Relaxed surfaces of GaVO4 (Cmcm)

Miller indices refer to the conventional cell with roughly a = 5.6 Å, b = 8.2 Å, c = 6.0 Å. A slab's termination, or an adsorbate's site, needn't be the most stable one. Unless it was free, the lattice is the bulk crystal's, which may come from another functional.

A (110) slab with H2O added as an adsorbate (8 Ga, 2 H, 33 O and 8 V atoms), relaxed in r2SCAN with the first 14 atoms held:
51
Lattice="4.9557 6.0165 0 -4.9557 6.0165 0 0 0 26.0449" pbc="T T F"
O -0.549 4.519 6.209
O -0.551 10.529 6.208
V -0.772 4.517 7.763
V -0.773 10.532 7.762
O -1.712 3.125 8.242
O -1.711 5.907 8.246
O 3.242 5.907 8.243
O -1.712 9.142 8.245
O 0.891 4.515 8.627
O 0.891 10.533 8.626
Ga 1.918 3.153 9.505
Ga -3.038 5.879 9.505
Ga 1.917 5.879 9.504
Ga 1.917 9.17 9.501
O -2.321 7.528 10.336
O 2.635 7.522 10.334
O 0.24 2.794 10.489
O -4.715 6.215 10.468
O 0.24 6.239 10.488
O 0.241 8.834 10.468
O -2.428 4.515 10.756
O 2.496 4.517 10.794
V -0.63 1.491 10.993
V -0.629 7.542 10.994
V -2.498 4.516 12.531
V 2.438 4.516 12.579
O -0.678 1.459 12.782
O -0.676 7.574 12.782
O -3.356 5.824 13.033
O 1.599 9.226 13.035
O 1.569 3.215 13.091
O 1.57 5.818 13.092
O -0.815 4.516 13.206
O -0.837 10.533 13.234
Ga -0.129 2.849 14.01
Ga -0.127 6.184 14.009
Ga -0.04 0.068 14.121
Ga -0.041 8.966 14.123
O 0.906 1.525 14.941
O 0.905 7.509 14.942
O -1.483 2.926 15.273
O -1.482 6.111 15.272
O 3.523 6.147 15.355
O -1.434 8.907 15.356
O 0.859 10.535 15.434
H -3.127 4.518 15.599
V -2.388 7.526 15.778
V 2.568 7.527 15.778
H 0.383 10.536 16.282
O -2.629 7.461 17.336
O 2.329 7.591 17.337

A (110) slab with H2O added as an adsorbate (8 Ga, 2 H, 33 O and 8 V atoms), relaxed in r2SCAN with the first 14 atoms held:
51
Lattice="4.9557 6.0165 0 -4.9557 6.0165 0 0 0 26.0449" pbc="T T F"
O -0.549 4.519 6.209
O -0.551 10.529 6.208
V -0.772 4.517 7.763
V -0.773 10.532 7.762
O -1.712 3.125 8.242
O -1.711 5.907 8.246
O 3.242 5.907 8.243
O -1.712 9.142 8.245
O 0.891 4.515 8.627
O 0.891 10.533 8.626
Ga 1.918 3.153 9.505
Ga -3.038 5.879 9.505
Ga 1.917 5.879 9.504
Ga 1.917 9.17 9.501
O -2.314 7.53 10.342
O 2.644 7.519 10.341
O 0.244 2.79 10.507
O -4.712 6.215 10.473
O 0.245 6.239 10.505
O 0.245 8.831 10.468
O -2.423 4.508 10.75
O 2.503 4.526 10.779
V -0.626 1.485 11.011
V -0.623 7.544 11.011
V -2.478 4.496 12.526
V 2.448 4.527 12.554
O -0.672 1.439 12.807
O -0.647 7.591 12.8
O -3.314 5.822 13.011
O 1.617 9.208 13.032
O 1.646 3.173 13.059
O 1.579 5.813 13.123
O -0.779 4.472 13.186
O -0.867 10.554 13.195
Ga -0.012 2.814 13.923
Ga -0.097 6.196 13.971
Ga -4.931 5.987 14.21
Ga -0.014 9.053 14.209
O 0.904 1.488 14.954
O 0.922 7.537 14.985
O -1.332 3.044 15.344
O -1.372 5.993 15.295
O -1.495 8.792 15.333
O 0.704 10.523 15.286
O 3.466 6.28 15.363
H -1.536 3.978 15.568
V -2.369 7.386 15.772
V 2.517 7.593 15.825
H 0.224 10.524 16.126
O -2.6 7.349 17.331
O 2.277 7.576 17.378

A (110) slab with NH3 added as an adsorbate (8 Ga, 3 H, 1 N, 32 O and 8 V atoms), relaxed in r2SCAN with the first 14 atoms held:
52
Lattice="4.9557 6.0165 0 -4.9557 6.0165 0 0 0 26.0449" pbc="T T F"
O -0.549 4.519 6.209
O -0.551 10.529 6.208
V -0.772 4.517 7.763
V -0.773 10.532 7.762
O -1.712 3.125 8.242
O -1.711 5.907 8.246
O 3.242 5.907 8.243
O -1.712 9.142 8.245
O 0.891 4.515 8.627
O 0.891 10.533 8.626
Ga 1.918 3.153 9.505
Ga -3.038 5.879 9.505
Ga 1.917 5.879 9.504
Ga 1.917 9.17 9.501
O -2.313 7.531 10.345
O 2.644 7.518 10.34
O 0.241 2.786 10.509
O -4.711 6.21 10.474
O 0.245 6.243 10.508
O 0.249 8.834 10.475
O -2.418 4.508 10.746
O 2.508 4.53 10.775
V -0.628 1.479 11.011
V -0.622 7.548 11.019
V -2.473 4.492 12.52
V 2.455 4.528 12.552
O -0.679 1.432 12.809
O -0.645 7.594 12.808
O 1.656 3.162 13.033
O -3.304 5.815 13.015
O 1.633 9.201 13.04
O 1.571 5.802 13.129
O -0.778 4.471 13.201
O -0.869 10.554 13.202
Ga -0.002 2.815 13.89
Ga -0.114 6.196 13.974
Ga 0.017 12.003 14.245
Ga 0.013 9.071 14.257
O 0.896 1.518 14.952
O 0.902 7.509 15.004
O -1.341 3.016 15.342
O -1.409 6.001 15.303
O -1.514 8.815 15.333
O 3.425 6.256 15.368
N 0.693 10.547 15.383
H -3.267 4.619 15.546
H -1.334 3.9 15.75
V -2.386 7.419 15.773
V 2.503 7.575 15.833
H 0.213 10.553 16.278
O -2.627 7.379 17.334
O 2.28 7.574 17.391

A (110) slab (8 Ga, 32 O and 8 V atoms), relaxed in r2SCAN with the first 14 atoms held:
48
Lattice="4.9557 6.0165 0 -4.9557 6.0165 0 0 0 26.0449" pbc="T T F"
O -0.549 4.519 6.209
O -0.551 10.529 6.208
V -0.772 4.517 7.763
V -0.773 10.532 7.762
O -1.712 3.125 8.242
O -1.711 5.907 8.246
O 3.242 5.907 8.243
O -1.712 9.142 8.245
O 0.891 4.515 8.627
O 0.891 10.533 8.626
Ga 1.918 3.153 9.505
Ga -3.038 5.879 9.505
Ga 1.917 5.879 9.504
Ga 1.917 9.17 9.501
O -2.329 7.525 10.327
O 2.627 7.525 10.325
O 0.237 2.807 10.467
O -4.718 6.225 10.467
O 0.238 6.225 10.466
O 0.238 8.824 10.467
O -2.455 4.515 10.788
O 2.501 4.517 10.79
V -0.635 1.508 10.97
V -0.634 7.525 10.971
V -2.513 4.516 12.573
V 2.442 4.516 12.574
O -0.694 1.509 12.755
O -0.692 7.524 12.755
O 1.57 3.217 13.078
O -3.386 5.815 13.076
O 1.57 5.815 13.078
O 1.569 9.234 13.076
O -0.82 4.516 13.22
O -0.82 10.533 13.218
Ga -0.109 0.146 14.04
Ga -0.11 2.871 14.041
Ga -0.109 6.161 14.042
Ga -0.109 8.887 14.04
O 0.916 1.507 14.918
O 0.916 7.525 14.919
O -1.436 2.9 15.302
O -1.436 6.133 15.301
O 3.519 6.134 15.298
O -1.437 8.915 15.298
V -2.375 7.525 15.781
V 2.581 7.525 15.781
O -2.597 7.528 17.335
O 2.357 7.522 17.335
